Relaxed surfaces of NaAlCr4O8 (F-43m)

Miller indices refer to the conventional cell with roughly a = 8.4 Å. A slab's termination, or an adsorbate's site, needn't be the most stable one. Unless it was free, the lattice is the bulk crystal's, which may come from another functional.

A (100) slab (4 Al, 16 Cr, 4 Na and 32 O atoms, net moment 0.7 μB), relaxed in r2SCAN+U with the first 23 atoms held:
56
Lattice="5.9154 0 0 0 5.9154 0 0 0 30.4331" pbc="T T F"
O 0 1.693 11.724
O 0 4.222 11.724
Al 2.958 0 12.619
O 1.265 2.958 13.514
O 4.651 2.958 13.514
Cr 0 1.512 13.644
Cr 0 4.404 13.644
O 1.454 0 13.666
O 4.461 0 13.666
Na 2.958 2.958 14.7
O 0 1.454 15.733
O 0 4.461 15.733
Cr 1.512 0 15.755
Cr 4.404 0 15.755
O 2.958 1.265 15.885
O 2.958 4.651 15.885
Al 0 2.958 16.781
O 1.693 0 17.676
O 4.222 0 17.676
Cr 2.958 1.446 17.806
O 1.504 2.958 17.828
O 4.412 2.958 17.828
Cr 2.958 4.469 17.806
O 2.958 1.253 7.538
O 2.958 4.662 7.538
Cr 1.461 0 7.559
Cr 4.454 0 7.559
O 0 1.377 7.599
O 0 4.539 7.599
Al 0 2.958 8.447
O 1.723 0 9.402
O 4.192 0 9.402
Cr 2.958 1.474 9.459
O 1.517 2.958 9.532
O 4.398 2.958 9.532
Cr 2.958 4.442 9.459
Na 0 0 10.523
O 2.958 1.507 11.581
Cr 1.45 2.958 11.585
Cr 4.466 2.958 11.585
O 2.958 4.408 11.581
Na 0 0 18.849
O 2.958 1.528 19.887
Cr 1.468 2.958 19.908
Cr 4.447 2.958 19.908
O 2.958 4.388 19.887
O 0 1.718 20.01
O 0 4.197 20.01
Al 2.958 0 20.914
O 1.408 0 21.847
O 4.507 0 21.847
Cr 0 1.455 21.86
O 1.278 2.958 21.898
O 4.637 2.958 21.898
Cr 0 4.46 21.86
Na 2.958 2.958 23.216

A (110) slab (4 Al, 16 Cr, 4 Na and 32 O atoms), relaxed in r2SCAN+U:
56
Lattice="5.9154 0 0 0 8.3233 0 0 0 26.7001" pbc="T T F"
O 0 3.228 7.678
Cr 0 5.071 7.691
O 0 7.119 7.655
Na 2.958 3.729 8.496
O 1.351 5.354 8.933
O 4.564 5.354 8.933
Al 0 2.049 8.99
Cr 1.373 7.348 8.999
Cr 4.542 7.348 8.999
O 1.437 0.98 9.055
O 4.478 0.98 9.055
O 0 7.088 10.239
O 2.958 7.322 10.35
Cr 2.958 1.096 10.39
Cr 0 5.174 10.415
O 0 3.154 10.497
O 2.958 3.041 10.562
Na 0 0.064 11.873
O 1.698 1.228 11.874
O 4.217 1.228 11.874
Cr 1.519 3.138 11.872
Cr 4.397 3.138 11.872
O 1.444 5.227 11.865
O 4.471 5.227 11.865
Al 2.958 6.264 11.858
O 2.958 3.014 13.142
Cr 2.958 1.088 13.298
O 0 3.155 13.347
Cr 0 5.249 13.402
O 2.958 7.316 13.354
O 0 7.175 13.558
O 1.513 1.065 14.835
O 4.402 1.065 14.835
Al 0 2.102 14.842
Na 2.958 4.225 14.828
O 1.26 5.39 14.826
O 4.655 5.39 14.826
Cr 1.439 7.299 14.829
Cr 4.476 7.299 14.829
O 0 7.202 16.138
O 2.958 7.316 16.204
Cr 2.958 1.012 16.285
Cr 0 5.257 16.31
O 0 3.16 16.351
O 2.958 2.926 16.461
O 1.521 5.141 17.645
O 4.395 5.141 17.645
Cr 1.584 3.185 17.701
Cr 4.331 3.185 17.701
Al 2.958 6.21 17.71
O 1.606 1.191 17.767
O 4.309 1.191 17.767
Na 0 7.89 18.204
Cr 2.958 0.909 19.009
O 2.958 2.957 19.045
O 2.958 7.389 19.022

A (311) slab (10 Al, 40 Cr, 10 Na and 80 O atoms), relaxed in r2SCAN+U with the first 56 atoms held:
140
Lattice="10.2112 0 0 -3.3577 11.3131 0 0 0 28.0318" pbc="T T F"
O 3.626 4.213 11.742
O 1.947 9.87 11.742
O 4.229 1.317 11.812
O 9.334 1.292 11.77
O 8.498 4.157 11.777
O 7.655 6.948 11.77
O 2.55 6.974 11.812
O 6.819 9.813 11.777
Na 1.679 3.622 12.105
Na 0 9.279 12.105
Cr 5.931 0.256 12.396
Cr 5.087 3.139 12.401
Cr 4.253 5.912 12.396
Cr 3.408 8.796 12.401
Cr 0.826 0.29 12.452
Cr -0.853 5.947 12.452
Al 8.481 2.595 12.735
Al 6.802 8.252 12.735
O 5.818 4.869 12.823
O 4.139 10.526 12.823
O 6.756 2.067 13.058
O 5.077 7.724 13.058
O 1.664 1.861 13.185
O 0.712 5.093 13.189
O -0.014 7.517 13.185
O -0.966 10.75 13.189
Cr 3.335 1.038 13.69
Cr 1.656 6.695 13.69
O 5.071 0.047 14.298
O 0.199 0.103 14.263
O 4.229 2.838 14.292
O 9.334 2.864 14.334
O 3.392 5.703 14.298
O -1.48 5.76 14.263
O 2.55 8.495 14.292
O 7.655 8.521 14.334
Na 6.784 5.169 14.626
Na 5.106 10.826 14.626
Cr 0.826 1.802 14.917
Cr -0.019 4.686 14.922
Cr -0.853 7.459 14.917
Cr -1.698 10.342 14.922
Cr 5.931 1.837 14.973
Cr 4.253 7.493 14.973
O 2.391 0.759 15.344
Al 3.375 4.141 15.256
O 0.712 6.416 15.344
Al 1.696 9.798 15.256
O 1.65 3.614 15.58
O -0.029 9.271 15.58
O 7.497 0.983 15.71
O 6.77 3.407 15.706
O 5.818 6.64 15.71
O 5.091 9.064 15.706
Cr 8.441 2.585 16.211
Cr 6.762 8.241 16.211
Cr -0.599 2.924 7.538
Cr -2.278 8.581 7.538
O 0.821 1.987 8.075
O 0.063 4.496 8.069
O -0.857 7.643 8.075
O -1.616 10.152 8.069
Cr 1.73 3.632 8.836
Cr 0.051 9.289 8.836
O 8.675 2.65 9.063
O 6.996 8.306 9.063
Na 6.562 2.004 9.273
Na 4.883 7.661 9.273
O 3.33 2.632 9.387
O 2.517 5.351 9.384
O 1.651 8.289 9.387
O 0.839 11.007 9.384
O 7.753 5.465 9.471
O 6.075 11.122 9.471
Cr -0.03 1.527 9.895
Cr -0.9 4.41 9.888
Cr -1.709 7.184 9.895
Cr -2.579 10.066 9.888
Cr 4.167 4.367 9.999
Cr 2.488 10.023 9.999
Al 3.353 1.041 10.243
Al 1.674 6.697 10.243
O 0.654 3.308 10.303
O -1.025 8.964 10.303
O 1.615 0.507 10.535
O -0.063 6.164 10.535
O 6.747 0.322 10.598
O 5.807 3.52 10.602
O 5.068 5.978 10.598
O 4.128 9.177 10.602
Cr 6.756 5.145 11.143
Cr 5.077 10.801 11.143
O -0.019 1.626 16.76
O 5.32 1.639 16.792
O -0.857 4.391 16.761
O 4.219 4.393 16.849
O -1.698 7.282 16.76
O 3.641 7.296 16.792
O -2.536 10.047 16.761
O 2.54 10.05 16.849
Na 3.352 1.051 17.102
Na 1.674 6.708 17.102
Cr 6.814 0.552 17.484
Cr 0.775 3.376 17.48
Cr 5.945 3.373 17.454
Cr 5.135 6.209 17.484
Cr -0.904 9.033 17.48
Cr 4.266 9.029 17.454
Al 10.149 0.069 17.706
Al 8.471 5.726 17.706
O 7.541 2.316 17.919
O 5.862 7.973 17.919
O 6.822 5.138 17.96
O 5.143 10.794 17.96
O 2.34 2.507 18.214
O 1.646 4.931 18.208
O 0.661 8.164 18.214
O -0.033 10.587 18.208
Cr 3.343 4.112 18.776
Cr 1.664 9.769 18.776
O 5.797 0.234 19.212
O 4.999 3.063 19.241
O 4.118 5.891 19.212
O 3.32 8.719 19.241
O 0.813 0.258 19.268
O 0.051 3.169 19.321
O -0.866 5.915 19.268
O -1.628 8.826 19.321
Na 7.99 3.628 19.635
Na 6.311 9.285 19.635
Al 4.686 1.44 19.696
Al 3.007 7.097 19.696
Cr 1.589 2.067 19.862
Cr 0.791 4.904 19.861
Cr -0.089 7.723 19.862
Cr -0.888 10.56 19.861
O 3.187 1.009 20.438
O 2.29 3.799 20.431
O 1.508 6.666 20.438
O 0.611 9.456 20.431

A (210) slab (6 Al, 24 Cr, 6 Na and 48 O atoms), relaxed in r2SCAN+U with the first 31 atoms held:
84
Lattice="8.3656 0 0 4.1828 9.3152 0 0 0 27.0039" pbc="T T F"
O 1.197 2.362 11.367
Na 4.183 5.559 11.633
O 9.563 8.756 11.9
Cr 9.435 4.136 12.115
O 7.337 4.174 12.088
O 5.211 8.816 12.119
Cr 11.479 8.814 12.073
O 2.986 3.962 12.171
Al 6.274 2.76 12.568
O 7.337 1.347 13.047
Cr 1.069 1.385 13.021
O 2.986 1.559 12.965
O 9.394 6.021 13.016
Cr 7.297 6.022 13.062
O 5.38 6.081 13.235
Na 8.366 9.277 13.502
O 9.563 3.159 13.769
Cr 3.114 3.218 13.942
O 5.211 3.219 13.988
O 7.168 7.68 14.039
Cr 5.252 7.854 13.983
O 11.52 7.892 13.957
Al 10.457 6.479 14.436
O 7.168 5.278 14.833
O 1.028 0.424 14.885
Cr 7.297 0.425 14.931
O 3.155 5.066 14.916
Cr 5.252 5.104 14.889
O 5.38 0.484 15.104
Na 8.366 3.681 15.371
O 5.38 6.877 15.637
O 5.442 4.274 7.608
O 9.335 4.384 7.626
Cr 7.452 4.29 7.664
Na 9.143 6.765 7.65
O 7.186 5.963 8.424
Cr 5.213 6.032 8.509
O 3.203 6.067 8.495
Al 2.17 4.627 8.91
O 7.202 3.369 9.242
Cr 5.201 3.36 9.311
O 3.249 3.303 9.39
O 5.175 7.818 9.399
Cr 11.542 7.83 9.435
O 9.559 7.96 9.419
Na 8.727 1.689 9.495
O 5.454 5.04 10.073
O 7.165 0.275 10.225
O 3.189 0.394 10.339
Cr 5.172 0.359 10.312
Cr 7.362 5.102 10.273
O 9.397 5.127 10.302
Al 6.295 8.342 10.736
O 5.22 2.29 11.101
O 11.32 7.149 11.137
Cr 3.115 2.285 11.189
O 7.363 6.903 11.165
Cr 9.412 6.965 11.17
O 7.145 2.081 15.842
O 3.171 2.326 15.777
Cr 5.228 2.267 15.874
O 9.4 6.95 15.853
Cr 7.313 6.951 15.853
Al 2.12 0.896 16.305
O 7.38 8.834 16.639
O 5.231 4.123 16.661
Cr 9.377 8.892 16.711
O 11.365 8.968 16.747
Cr 3.19 4.125 16.757
O 9.651 4.195 16.905
O 5.377 1.29 17.544
O 0.989 1.416 17.587
Cr 7.34 1.44 17.588
O 7.447 5.922 17.569
Na 4.585 7.475 17.626
O 3.019 5.851 17.741
Cr 9.408 5.857 17.713
Al 6.35 4.595 18.115
O 7.441 3.201 18.438
Cr 9.436 3.204 18.488
O 3.037 3.286 18.508
Cr 3.349 4.917 19.334
O 5.175 5.137 19.29
O 9.653 4.944 19.377

A (100) slab (8 Al, 32 Cr, 8 Na and 64 O atoms), relaxed in r2SCAN+U with the first 54 atoms held:
112
Lattice="5.9154 0 0 0 11.8307 0 0 0 31.4666" pbc="T T F"
O 1.454 0 12.605
O 4.461 0 12.605
Cr 0 1.512 12.627
Cr 0 4.404 12.627
O 1.454 5.915 12.605
O 4.461 5.915 12.605
Cr 0 7.427 12.627
Cr 0 10.319 12.627
O 1.265 2.958 12.757
O 4.651 2.958 12.757
O 1.265 8.873 12.757
O 4.651 8.873 12.757
Al 2.958 0 13.652
Al 2.958 5.915 13.652
O 0 1.693 14.548
O 0 4.222 14.548
O 0 7.609 14.548
O 0 10.138 14.548
O 2.958 1.504 14.7
Cr 1.446 2.958 14.678
Cr 4.469 2.958 14.678
O 2.958 4.412 14.7
O 2.958 7.419 14.7
Cr 1.446 8.873 14.678
Cr 4.469 8.873 14.678
O 2.958 10.327 14.7
Na 0 0 15.733
Na 0 5.915 15.733
Cr 2.958 1.446 16.789
O 1.504 2.958 16.767
O 4.412 2.958 16.767
Cr 2.958 4.469 16.789
Cr 2.958 7.361 16.789
O 1.504 8.873 16.767
O 4.412 8.873 16.767
Cr 2.958 10.385 16.789
O 1.693 0 16.919
O 4.222 0 16.919
O 1.693 5.915 16.919
O 4.222 5.915 16.919
Al 0 2.958 17.814
Al 0 8.873 17.814
O 2.958 1.265 18.709
O 2.958 4.651 18.709
O 2.958 7.18 18.709
O 2.958 10.566 18.709
Cr 1.512 0 18.84
Cr 4.404 0 18.84
Cr 1.512 5.915 18.84
Cr 4.404 5.915 18.84
O 0 1.454 18.861
O 0 4.461 18.861
O 0 7.37 18.861
O 0 10.377 18.861
Na 0 0 7.281
O 1.683 5.915 8.543
O 4.233 5.915 8.543
O 1.687 0 8.551
O 4.228 0 8.551
Cr 2.958 1.521 8.62
O 1.562 2.935 8.588
O 4.354 2.935 8.588
Cr 2.958 4.449 8.56
Cr 2.958 7.382 8.56
O 1.562 8.896 8.588
O 4.354 8.896 8.588
Cr 2.958 10.31 8.62
Al 0 2.98 9.49
Al 0 8.851 9.49
O 2.958 4.675 10.406
O 2.958 7.156 10.406
Cr 1.483 0 10.532
Cr 4.433 0 10.532
O 2.958 1.233 10.451
Cr 1.485 5.915 10.491
Cr 4.43 5.915 10.491
O 2.958 10.597 10.451
O 0 1.437 10.554
O 0 4.474 10.56
O 0 7.356 10.56
O 0 10.394 10.554
Na 2.958 2.977 11.57
Na 2.958 8.854 11.57
Na 2.958 2.954 19.898
Na 2.958 8.876 19.898
O 1.441 0 20.9
O 4.474 0 20.9
O 1.437 5.915 20.918
O 4.479 5.915 20.918
Cr 0 1.478 20.954
O 1.237 2.964 21.039
O 4.679 2.964 21.039
Cr 0 4.425 20.955
Cr 0 7.406 20.955
O 1.237 8.867 21.039
O 4.679 8.867 21.039
Cr 0 10.353 20.954
Al 2.958 0 21.972
Al 2.958 5.915 21.979
O 2.958 1.569 22.848
O 2.958 10.262 22.848
O 0 1.667 22.898
Cr 1.493 2.914 22.877
Cr 4.423 2.914 22.877
O 0 4.214 22.941
O 2.958 4.362 22.907
O 2.958 7.469 22.907
O 0 7.617 22.941
Cr 1.493 8.917 22.877
Cr 4.423 8.917 22.877
O 0 10.164 22.898
Na 0 5.915 24.191
